Relaxed structures from a DFT study of an adlayer of acac on Si-terminated PtSi(011) (axes b < a < c)

They can include metastable forms and reference structures, such as a clean host or a free molecule. Learned potentials proposed many of the starting structures, and made any amorphous part.

A slab (C35H49O14Pt48Si48), relaxed in rev-vdW-DF2 with the first 48 atoms held:
194
Lattice="13.2958 0 0 -5.9615 11.8844 0 0 0 27.5" pbc="T T F"
Si 6.135 1.099 6
Si 12.101 1.52 6
Si 1.321 4.07 6
Si 7.286 4.491 6
Si -3.494 7.041 6
Si 2.472 7.462 6
Si 4.988 10.012 6
Si -2.342 10.433 6
Pt 3.877 0.831 6.859
Pt 8.06 2.352 6.859
Pt -0.938 3.802 6.859
Pt 3.245 5.323 6.859
Pt 7.544 6.773 6.859
Pt -1.569 8.294 6.859
Pt 2.729 9.744 6.859
Pt 6.912 11.265 6.859
Pt 10.164 0.376 7.21
Pt 1.167 1.826 7.21
Pt 5.35 3.347 7.21
Pt 9.648 4.797 7.21
Pt 0.535 6.318 7.21
Pt 4.834 7.768 7.21
Pt -4.279 9.289 7.21
Pt 0.019 10.739 7.21
Si 7.906 0.108 8.069
Si 10.422 2.658 8.069
Si 3.091 3.079 8.069
Si 5.607 5.629 8.069
Si -1.723 6.051 8.069
Si 0.793 8.601 8.069
Si 6.758 9.022 8.069
Si -4.021 11.572 8.069
Si 4.608 0.151 9.099
Si 7.124 2.701 9.099
Si -0.206 3.122 9.099
Si 2.31 5.672 9.099
Si 8.275 6.093 9.099
Si -2.505 8.643 9.099
Si 3.461 9.065 9.099
Si 5.977 11.615 9.099
Pt 0.567 0.984 9.958
Pt 4.866 2.433 9.958
Pt 9.049 3.955 9.958
Pt 0.051 5.405 9.958
Pt 4.234 6.926 9.958
Pt 8.533 8.376 9.958
Pt -0.58 9.897 9.958
Pt 3.719 11.347 9.958
Pt 5.793 9.378 10.248
Pt 6.935 0.481 10.262
Pt 11.172 1.958 10.294
Pt 2.124 3.438 10.28
Pt 6.36 4.921 10.278
Pt -2.683 6.413 10.27
Pt 1.531 7.889 10.283
Pt -3.263 10.86 10.293
Si 1.707 10.214 11.031
Si 2.846 1.293 11.086
Si 8.934 1.644 11.087
Si -1.96 4.27 11.095
Si 4.115 4.614 11.083
Si 6.538 7.232 11.063
Si -0.707 7.584 11.123
Si 7.789 10.56 11.056
Si -0.483 1.212 12.296
Si 5.498 1.629 12.281
Si 8.025 4.181 12.279
Si 0.679 4.583 12.313
Si 3.206 7.109 12.262
Si 9.219 7.573 12.305
Si -1.612 10.122 12.291
Si 4.392 10.558 12.262
Pt 5.21 8.31 12.992
Pt 0.397 11.325 13.017
Pt 10.475 0.955 13.132
Pt 1.506 2.376 13.085
Pt 5.673 3.918 13.096
Pt 10.026 5.389 13.051
Pt 0.875 6.871 13.137
Pt 2.467 9.302 13.084
Pt 6.684 10.791 13.128
Pt 3.547 0.41 13.187
Pt 7.818 1.898 13.175
Pt -1.288 3.393 13.203
Pt 3 4.854 13.193
Pt 7.243 6.355 13.165
Pt -3.938 9.839 13.16
Pt -1.758 7.865 13.278
Si 0.248 9.1 14.042
Si 1.274 0.126 14.12
Si 3.758 2.712 14.11
Si 9.722 3.167 14.136
Si 4.966 6.094 14.085
Si 7.424 8.637 14.114
Si 2.63 11.579 14.078
Si -1.057 5.672 14.198
H 4.751 9.146 15.608
O 0.804 0.349 15.71
O 9.346 3.65 15.673
O 4.883 6.427 15.707
O 0.656 9.519 15.684
H -1.771 10.241 15.651
O 2.943 11.36 15.75
O 4.036 2.491 15.755
H 6.528 3.117 15.806
O -0.822 5.201 15.781
O 7.458 8.477 15.786
H 5.763 10.56 15.884
H 2.432 6.816 16.036
H 7.584 1.745 16.111
H 1.222 2.737 16.118
H 2.118 4.251 16.184
C 5.395 9.634 16.36
C 0.174 10.479 16.448
C 7.271 2.714 16.518
H 0.414 7.457 16.519
H -3.67 10.291 16.494
C 8.407 3.67 16.633
C -1.28 10.608 16.564
C 1.952 3.303 16.721
H -1.349 7.676 16.709
C 6.522 8.745 16.734
O 9.862 6.263 16.761
H -1.596 11.64 16.766
C 3.236 2.567 16.853
C 4.245 6.098 16.864
C 2.386 11.545 16.935
C -0.693 5.707 17.02
C 2.934 6.786 17.017
C -5.156 11.692 16.954
C -0.458 7.168 17.116
H 12.332 0.951 17.205
O 11.596 2.934 17.151
H 4.801 9.86 17.248
C 1.057 11.246 17.215
H 5.896 4.945 17.345
H 3.101 7.831 17.338
C -4.271 10.719 17.295
H -1.656 9.977 17.404
H 9.88 1.065 17.489
H 6.772 2.581 17.487
H 1.516 3.486 17.708
C 8.483 4.554 17.663
C 4.931 5.296 17.715
C 9.36 5.721 17.748
H 2.282 6.299 17.747
C 13.068 0.427 17.823
C 9.233 0.3 17.947
H 4.729 1.56 17.909
C 3.726 1.986 17.983
C 6.711 8.201 17.969
C -0.807 4.911 18.119
H 7.607 7.595 18.102
H 0.634 11.725 18.101
C -1.355 3.562 18.157
H -0.318 7.491 18.156
H 3.922 11.41 18.392
H 6.605 11.563 18.449
H 0.236 1.175 18.486
H 7.775 4.4 18.482
C -3.95 10.231 18.626
H 8.643 0.739 18.763
O -2.976 9.464 18.765
C 4.663 4.91 19.096
H -0.62 5.397 19.077
C 9.588 6.263 19.147
H -3.342 7.296 19.113
C 5.832 8.353 19.127
O 4.742 8.949 19.133
C 3.089 1.906 19.292
H 2.523 4.959 19.407
H 11.266 2.006 19.5
O 1.944 2.305 19.551
C 11.768 2.979 19.551
H 10.345 5.637 19.644
O 5.503 4.205 19.678
C 3.439 5.386 19.844
H 8.678 6.188 19.759
H 3.356 6.484 19.809
H 7.543 10.371 19.828
C -4.694 10.662 19.871
H -0.54 2.86 20.027
H -4.666 11.754 20
H 4.264 0.262 20.064
H 11.179 3.655 20.189
H 6.376 6.613 20.292
C 3.943 1.272 20.37
C 6.329 7.707 20.407
H 4.847 1.883 20.52
H 7.349 8.045 20.647
H -4.219 10.18 20.733
H 3.514 5.052 20.886
H 5.65 7.955 21.232
H 3.38 1.209 21.308

A slab (C35H49O14Pt48Si48), relaxed in rev-vdW-DF2 with the first 48 atoms held:
194
Lattice="13.2958 0 0 -5.9615 11.8844 0 0 0 27.5" pbc="T T F"
Si 6.135 1.099 6
Si 12.101 1.52 6
Si 1.321 4.07 6
Si 7.286 4.491 6
Si -3.494 7.041 6
Si 2.472 7.462 6
Si 4.988 10.012 6
Si -2.342 10.433 6
Pt 3.877 0.831 6.859
Pt 8.06 2.352 6.859
Pt -0.938 3.802 6.859
Pt 3.245 5.323 6.859
Pt 7.544 6.773 6.859
Pt -1.569 8.294 6.859
Pt 2.729 9.744 6.859
Pt 6.912 11.265 6.859
Pt 10.164 0.376 7.21
Pt 1.167 1.826 7.21
Pt 5.35 3.347 7.21
Pt 9.648 4.797 7.21
Pt 0.535 6.318 7.21
Pt 4.834 7.768 7.21
Pt -4.279 9.289 7.21
Pt 0.019 10.739 7.21
Si 7.906 0.108 8.069
Si 10.422 2.658 8.069
Si 3.091 3.079 8.069
Si 5.607 5.629 8.069
Si -1.723 6.051 8.069
Si 0.793 8.601 8.069
Si 6.758 9.022 8.069
Si -4.021 11.572 8.069
Si 4.608 0.151 9.099
Si 7.124 2.701 9.099
Si -0.206 3.122 9.099
Si 2.31 5.672 9.099
Si 8.275 6.093 9.099
Si -2.505 8.643 9.099
Si 3.461 9.065 9.099
Si 5.977 11.615 9.099
Pt 0.567 0.984 9.958
Pt 4.866 2.433 9.958
Pt 9.049 3.955 9.958
Pt 0.051 5.405 9.958
Pt 4.234 6.926 9.958
Pt 8.533 8.376 9.958
Pt -0.58 9.897 9.958
Pt 3.719 11.347 9.958
Pt 6.938 0.478 10.276
Pt 11.155 1.953 10.314
Pt 2.124 3.43 10.273
Pt 6.377 4.922 10.275
Pt -2.697 6.412 10.26
Pt 1.545 7.894 10.275
Pt 5.793 9.374 10.272
Pt -3.266 10.864 10.276
Si 1.719 10.218 11.05
Si 2.86 1.287 11.082
Si -1.988 4.269 11.077
Si 4.129 4.613 11.055
Si 6.531 7.23 11.078
Si -0.709 7.589 11.052
Si 7.781 10.563 11.058
Si 8.933 1.636 11.164
Si -0.519 1.194 12.299
Si 5.555 1.631 12.288
Si 8.054 4.148 12.316
Si 0.69 4.543 12.264
Si 3.227 7.129 12.259
Si 9.196 7.552 12.289
Si -1.619 10.114 12.266
Si 4.372 10.574 12.303
Pt 0.365 11.283 13.048
Pt 1.516 2.351 13.065
Pt -1.277 3.365 13.145
Pt 5.687 3.943 13.059
Pt 2.999 4.856 13.136
Pt 10.033 5.355 13.062
Pt 0.882 6.843 13.06
Pt 5.196 8.322 13.073
Pt 2.45 9.305 13.123
Pt -3.936 9.859 13.073
Pt 6.676 10.804 13.146
Pt 3.595 0.428 13.194
Pt 7.249 6.367 13.18
Pt -1.786 7.831 13.166
Pt 10.423 0.927 13.273
Pt 7.819 1.892 13.251
Si 0.203 9.011 13.984
Si 1.321 0.12 14.084
Si 3.784 2.734 14.08
Si -1.04 5.667 14.058
Si 4.97 6.083 14.093
Si 7.447 8.659 14.109
Si 2.518 11.559 14.182
Si 9.848 3.232 14.484
O 8.692 4.096 15.44
O 1.075 0.06 15.729
O -0.867 5.291 15.693
H 3.201 8.216 15.746
O 0.269 9.083 15.671
O 3.999 2.726 15.76
H 1.97 4.76 15.799
O 4.804 6.072 15.753
O 7.647 8.618 15.781
H 1.403 3.102 15.873
H 5.129 9.315 15.883
H -2.422 9.907 15.9
O 2.492 11.226 15.92
H 6.435 2.672 16.027
O 10.781 2.909 15.991
H 5.894 10.897 15.974
H 7.915 1.771 16.374
C 1.957 3.863 16.446
H 2.335 6.818 16.362
C -0.369 9.944 16.483
C 5.751 9.951 16.528
C 8.104 3.875 16.614
C 3.125 7.541 16.619
H -0.506 1.556 16.717
C 7.3 2.62 16.711
C 3.343 3.41 16.732
H 3.373 0.18 16.775
O 9.722 6.417 16.821
C 4.414 6.826 16.816
C 7.067 9.306 16.793
C -1.792 9.61 16.762
C 1.334 0.599 16.942
H -1.926 8.521 16.853
C -0.944 5.317 16.992
H 0.05 7.209 17.02
C 1.753 11.18 17
C 0.355 10.928 17.106
C 11.01 3.192 17.246
H 1.453 4.108 17.386
C 2.592 0.529 17.451
C 0.104 1.171 17.545
H 2.813 8.117 17.493
H 5.255 10.173 17.479
H 6.942 2.431 17.732
C -1.561 4.291 17.708
C 8.228 4.743 17.661
H 6.153 6.185 17.738
C -0.247 6.418 17.716
H -2.162 10.116 17.66
H 10.674 1.173 17.828
C 9.113 5.904 17.764
C 3.992 3.588 17.915
C 5.242 6.77 17.893
H 4.983 3.146 18.002
H 8.693 8.804 18.001
C 7.738 9.331 17.981
H -0.144 11.417 17.954
H 12.819 0.388 18.061
C 10.529 2.178 18.24
H 0.655 6.017 18.215
H 3.553 11.387 18.167
H 0.312 1.979 18.252
C 2.467 11.423 18.292
H 9.454 2.317 18.418
H -0.898 6.828 18.502
H 7.681 4.48 18.57
H 8.145 0.523 18.701
C 3.045 0.762 18.815
H -1.462 4.367 18.792
H 2.155 10.682 19.043
O 4.234 0.54 19.102
C 3.472 4.238 19.11
H 11.051 2.256 19.201
O 2.407 4.877 19.178
C 9.288 6.404 19.185
H -3.323 7.26 19.211
C 5.124 7.296 19.247
H 3.816 9.01 19.161
C 7.276 9.932 19.225
O 6.253 10.631 19.344
H 8.308 6.682 19.607
H 3.001 7.477 19.602
C 3.919 8.073 19.726
H 1.796 2.251 19.77
H 9.688 5.596 19.82
H 1.184 0.596 19.939
C 2.1 1.201 19.915
O 6.044 7.061 20.046
H 5.299 4.6 20.196
H -4.098 9.633 20.219
C 4.341 4.074 20.341
H 4.572 3.009 20.504
C 8.122 9.65 20.45
H 4.064 8.316 20.784
H 7.841 8.658 20.838
H 2.624 1.117 20.874
H 3.837 4.495 21.218
H 7.91 10.395 21.226

A slab (C35H49O14Pt48Si48), relaxed in rev-vdW-DF2 with the first 48 atoms held:
194
Lattice="13.2958 0 0 -5.9615 11.8844 0 0 0 27.5" pbc="T T F"
Si 6.135 1.099 6
Si 12.101 1.52 6
Si 1.321 4.07 6
Si 7.286 4.491 6
Si -3.494 7.041 6
Si 2.472 7.462 6
Si 4.988 10.012 6
Si -2.342 10.433 6
Pt 3.877 0.831 6.859
Pt 8.06 2.352 6.859
Pt -0.938 3.802 6.859
Pt 3.245 5.323 6.859
Pt 7.544 6.773 6.859
Pt -1.569 8.294 6.859
Pt 2.729 9.744 6.859
Pt 6.912 11.265 6.859
Pt 10.164 0.376 7.21
Pt 1.167 1.826 7.21
Pt 5.35 3.347 7.21
Pt 9.648 4.797 7.21
Pt 0.535 6.318 7.21
Pt 4.834 7.768 7.21
Pt -4.279 9.289 7.21
Pt 0.019 10.739 7.21
Si 7.906 0.108 8.069
Si 10.422 2.658 8.069
Si 3.091 3.079 8.069
Si 5.607 5.629 8.069
Si -1.723 6.051 8.069
Si 0.793 8.601 8.069
Si 6.758 9.022 8.069
Si -4.021 11.572 8.069
Si 4.608 0.151 9.099
Si 7.124 2.701 9.099
Si -0.206 3.122 9.099
Si 2.31 5.672 9.099
Si 8.275 6.093 9.099
Si -2.505 8.643 9.099
Si 3.461 9.065 9.099
Si 5.977 11.615 9.099
Pt 0.567 0.984 9.958
Pt 4.866 2.433 9.958
Pt 9.049 3.955 9.958
Pt 0.051 5.405 9.958
Pt 4.234 6.926 9.958
Pt 8.533 8.376 9.958
Pt -0.58 9.897 9.958
Pt 3.719 11.347 9.958
Pt 6.94 0.477 10.261
Pt 11.169 1.954 10.305
Pt 2.119 3.444 10.281
Pt 6.36 4.921 10.277
Pt -2.683 6.413 10.263
Pt 1.533 7.888 10.292
Pt 5.795 9.382 10.255
Pt -3.268 10.858 10.271
Si 1.714 10.21 11.04
Si 2.844 1.297 11.059
Si 8.934 1.64 11.099
Si -1.958 4.268 11.09
Si 4.115 4.617 11.082
Si 6.535 7.234 11.066
Si -0.705 7.578 11.121
Si 7.784 10.562 11.073
Si -0.49 1.208 12.297
Si 5.517 1.636 12.27
Si 8.026 4.178 12.278
Si 0.68 4.577 12.318
Si 3.196 7.12 12.27
Si 9.208 7.553 12.297
Si -1.609 10.097 12.28
Si 4.382 10.555 12.278
Pt 10.036 5.382 13.024
Pt 5.203 8.321 12.996
Pt 0.389 11.322 13.005
Pt 3.564 0.399 13.132
Pt 1.509 2.366 13.086
Pt 5.678 3.921 13.092
Pt 2.445 9.305 13.114
Pt -3.946 9.828 13.077
Pt 10.466 0.928 13.185
Pt 7.824 1.895 13.194
Pt -1.29 3.372 13.198
Pt 3.007 4.86 13.191
Pt 7.237 6.353 13.165
Pt 0.87 6.853 13.172
Pt 6.686 10.814 13.171
Pt -1.761 7.842 13.268
Si 0.209 9.101 14.044
Si 1.324 0.103 14.112
Si 3.774 2.698 14.078
Si 9.721 3.175 14.141
Si 4.97 6.099 14.089
Si 7.419 8.646 14.114
Si 2.589 11.574 14.118
Si -1.068 5.642 14.208
O 9.343 3.775 15.635
O 4.029 2.455 15.725
O 4.901 6.431 15.709
H 4.702 9.238 15.653
O 0.477 9.54 15.69
O 1.491 0.019 15.764
O -0.909 5.105 15.793
O 7.455 8.513 15.788
H 5.809 10.599 15.822
O 2.795 11.338 15.81
H 1.252 2.984 15.918
H 6.611 3.026 15.874
H -1.859 11.29 15.908
H 2.282 4.397 16.076
H 2.55 7.062 16.125
H 12.648 1.245 16.207
H 7.791 1.807 16.34
H 0.5 7.264 16.336
H -1.979 9.602 16.438
C 5.41 9.718 16.352
C -0.011 10.451 16.508
C 7.378 2.78 16.631
C 1.988 3.464 16.587
C 8.441 3.825 16.625
O 9.902 6.448 16.588
H -1.201 7.621 16.723
C 6.496 8.777 16.721
C -1.48 10.558 16.65
C 3.18 2.598 16.782
C 4.283 6.113 16.881
C -5.129 11.774 16.95
C -0.685 5.623 17.014
C -0.309 7.058 17.046
C 2.224 11.497 16.986
C 3.033 6.888 17.099
C -0.254 0.872 17.164
C 0.872 11.231 17.25
H 5.861 4.836 17.279
H 4.865 10.011 17.252
O 11.272 2.971 17.391
H -3.868 10.178 17.426
H 1.506 3.677 17.546
H 3.279 7.873 17.537
H 9.791 0.888 17.648
H 6.887 2.713 17.611
C 8.508 4.792 17.582
C 9.38 5.966 17.599
H -1.763 10.928 17.643
H 12.213 0.464 17.748
H 0.147 1.734 17.716
C 4.935 5.241 17.688
H 2.336 6.378 17.771
C -4.646 10.839 17.807
H 4.487 1.425 17.909
C 3.537 1.962 17.93
C 6.629 8.183 17.937
H -0.019 7.393 18.05
C 9.074 0.155 18.052
H 7.495 7.54 18.073
H 0.468 11.701 18.148
C -0.847 4.895 18.153
C -1.539 3.62 18.32
H 7.83 4.664 18.43
H 3.681 11.201 18.498
H 8.485 0.611 18.858
H -3.632 7.698 18.886
C 9.615 6.603 18.957
C 4.68 4.838 19.067
H -0.548 5.402 19.073
C 5.76 8.359 19.097
O 4.676 8.969 19.096
C 2.805 1.95 19.194
C -4.942 10.617 19.219
H -2.704 6.252 19.325
O 1.689 2.464 19.368
H 2.551 4.972 19.417
H 6.283 11.188 19.517
O 5.494 4.079 19.614
H 8.861 6.311 19.701
H 11.058 2.211 19.795
C 11.619 3.153 19.757
C 3.491 5.353 19.847
H 3.452 6.453 19.836
O -4.251 9.794 19.837
H 0.129 0.58 19.902
C 7.276 11.382 19.953
H 3.739 0.206 20.07
H -0.676 3.01 20.197
C 3.512 1.252 20.335
H 6.464 6.666 20.251
H 11.098 3.91 20.364
C 6.273 7.743 20.381
H 4.466 1.765 20.539
H 7.234 8.209 20.655
H 3.57 4.995 20.881
H 7.274 11.059 21.001
H 2.883 1.267 21.232
H 5.543 7.893 21.185

A slab (C40H56O16Pt48Si48), relaxed in rev-vdW-DF2 with the first 48 atoms held:
208
Lattice="13.2958 0 0 -5.9615 11.8844 0 0 0 27.5" pbc="T T F"
Si 6.135 1.099 6
Si 12.101 1.52 6
Si 1.321 4.07 6
Si 7.286 4.491 6
Si -3.494 7.041 6
Si 2.472 7.462 6
Si 4.988 10.012 6
Si -2.342 10.433 6
Pt 3.877 0.831 6.859
Pt 8.06 2.352 6.859
Pt -0.938 3.802 6.859
Pt 3.245 5.323 6.859
Pt 7.544 6.773 6.859
Pt -1.569 8.294 6.859
Pt 2.729 9.744 6.859
Pt 6.912 11.265 6.859
Pt 10.164 0.376 7.21
Pt 1.167 1.826 7.21
Pt 5.35 3.347 7.21
Pt 9.648 4.797 7.21
Pt 0.535 6.318 7.21
Pt 4.834 7.768 7.21
Pt -4.279 9.289 7.21
Pt 0.019 10.739 7.21
Si 7.906 0.108 8.069
Si 10.422 2.658 8.069
Si 3.091 3.079 8.069
Si 5.607 5.629 8.069
Si -1.723 6.051 8.069
Si 0.793 8.601 8.069
Si 6.758 9.022 8.069
Si -4.021 11.572 8.069
Si 4.608 0.151 9.099
Si 7.124 2.701 9.099
Si -0.206 3.122 9.099
Si 2.31 5.672 9.099
Si 8.275 6.093 9.099
Si -2.505 8.643 9.099
Si 3.461 9.065 9.099
Si 5.977 11.615 9.099
Pt 0.567 0.984 9.958
Pt 4.866 2.433 9.958
Pt 9.049 3.955 9.958
Pt 0.051 5.405 9.958
Pt 4.234 6.926 9.958
Pt 8.533 8.376 9.958
Pt -0.58 9.897 9.958
Pt 3.719 11.347 9.958
Pt 11.173 1.988 10.211
Pt 6.358 4.959 10.211
Pt 1.544 7.93 10.211
Pt -3.271 10.901 10.211
Pt 6.942 0.453 10.312
Pt 2.128 3.424 10.312
Pt -2.686 6.395 10.312
Pt 5.795 9.366 10.312
Si 8.929 1.638 11.099
Si 4.115 4.609 11.099
Si -0.699 7.58 11.099
Si 7.782 10.551 11.099
Si 2.895 1.292 11.16
Si -1.92 4.263 11.16
Si 6.562 7.234 11.16
Si 1.748 10.205 11.16
Si -0.427 1.109 12.254
Si 5.511 1.652 12.339
Si 8.055 4.08 12.254
Si 0.696 4.622 12.339
Si 3.24 7.051 12.254
Si 9.178 7.594 12.339
Si -1.574 10.022 12.254
Si 4.364 10.565 12.339
Pt 10.626 1.046 12.846
Pt 5.812 4.016 12.847
Pt 0.997 6.988 12.846
Pt -3.817 9.959 12.846
Pt 1.409 2.316 13.081
Pt 9.89 5.287 13.081
Pt 5.076 8.258 13.081
Pt 0.262 11.229 13.08
Pt 7.867 1.679 13.234
Pt 3.053 4.65 13.234
Pt -1.762 7.621 13.234
Pt 6.72 10.592 13.234
Pt 3.585 0.57 13.351
Pt -1.23 3.542 13.351
Pt 7.252 6.513 13.352
Pt 2.438 9.484 13.351
Si 1.289 0.027 14.109
Si 9.77 2.999 14.108
Si 4.956 5.97 14.108
Si 0.142 8.941 14.108
Si 3.44 2.66 14.7
Si -1.375 5.632 14.7
Si 7.107 8.602 14.7
Si 2.292 11.574 14.7
H 12.054 0.472 14.859
H 7.239 3.439 14.859
H 2.426 6.414 14.859
H -2.389 9.383 14.858
O 9.794 0.166 15.428
O 4.98 3.137 15.429
O 0.166 6.109 15.429
O 8.648 9.078 15.428
H 5.756 0.963 15.621
H 0.944 3.935 15.622
H 9.422 6.905 15.624
H 4.611 9.878 15.621
H 0.139 2.414 15.761
H 8.62 5.383 15.765
H 3.807 8.357 15.76
H -1.008 11.326 15.761
O 1.032 0.082 15.86
C 11.999 0.3 15.933
O 9.514 3.054 15.86
C 7.185 3.269 15.934
O 4.7 6.025 15.859
C 2.371 6.243 15.933
O -0.114 8.996 15.859
C -2.443 9.212 15.933
O 2.849 2.281 16.299
O -1.965 5.253 16.299
O 6.517 8.225 16.299
O 1.702 11.195 16.298
C 5.44 0.223 16.363
C 10.679 0.196 16.388
C 0.627 3.195 16.363
C 5.865 3.164 16.389
C 1.051 6.137 16.388
C 9.107 6.164 16.366
C -3.763 9.107 16.388
C 4.294 9.138 16.362
C 13.205 0.097 16.574
C 8.392 3.069 16.574
C 3.578 6.04 16.574
C -1.236 9.011 16.574
C 1.81 2.624 17.049
C 5.477 8.568 17.049
C 0.663 11.539 17.049
H 4.691 0.621 17.055
H -0.123 3.594 17.055
C 10.293 5.597 17.051
H 8.358 6.562 17.06
H 3.544 9.537 17.054
C 10.275 0.141 17.819
C 5.462 3.107 17.82
C 0.648 6.081 17.819
C -4.166 9.051 17.819
H 9.191 0.194 17.919
H 4.378 3.157 17.921
H -0.436 6.134 17.92
H 8.045 9.101 17.92
C 8.555 2.865 18.043
C 3.741 5.83 18.042
C -1.073 8.804 18.042
C -5.89 11.771 18.042
H 5.798 2.164 18.276
H 9.615 2.774 18.293
H 0.981 5.136 18.275
H 4.8 5.737 18.292
H -3.831 8.107 18.276
H -0.014 8.71 18.292
H 4.646 11.081 18.276
H -4.83 11.678 18.292
H 10.758 0.959 18.373
H 8.013 1.964 18.371
C 1.807 2.467 18.42
H 5.944 3.926 18.375
H 3.197 4.927 18.366
C 10.296 5.445 18.422
H 1.132 6.899 18.374
H -1.617 7.902 18.368
C 5.474 8.412 18.42
H -3.684 9.87 18.373
H 6.862 10.869 18.365
C 0.662 11.384 18.42
H -0.352 0.741 18.59
H 8.131 3.722 18.588
H 3.316 6.684 18.59
H -1.497 9.66 18.589
O 3.506 0.843 18.874
H 0.935 2.9 18.918
O -1.31 3.812 18.874
H 9.427 5.88 18.924
O 7.175 6.791 18.878
H 4.601 8.845 18.918
O 2.359 9.758 18.874
H -0.209 11.817 18.92
C 2.673 1.678 19.268
C -2.126 4.662 19.27
C 6.34 7.625 19.27
C 1.531 10.597 19.268
C 2.436 1.848 20.762
C -2.325 4.87 20.764
C 6.103 7.798 20.764
C 1.304 10.776 20.763
H 1.449 1.435 21.031
H 2.423 2.911 21.048
H -2.203 5.932 21.032
H 5.109 7.4 21.031
H 6.105 8.861 21.048
H 0.309 10.389 21.038
H 1.317 11.841 21.043
H 9.945 4.588 21.053
H 3.211 1.313 21.325
H -1.608 4.259 21.324
H 6.869 7.254 21.328
H 2.069 10.228 21.324
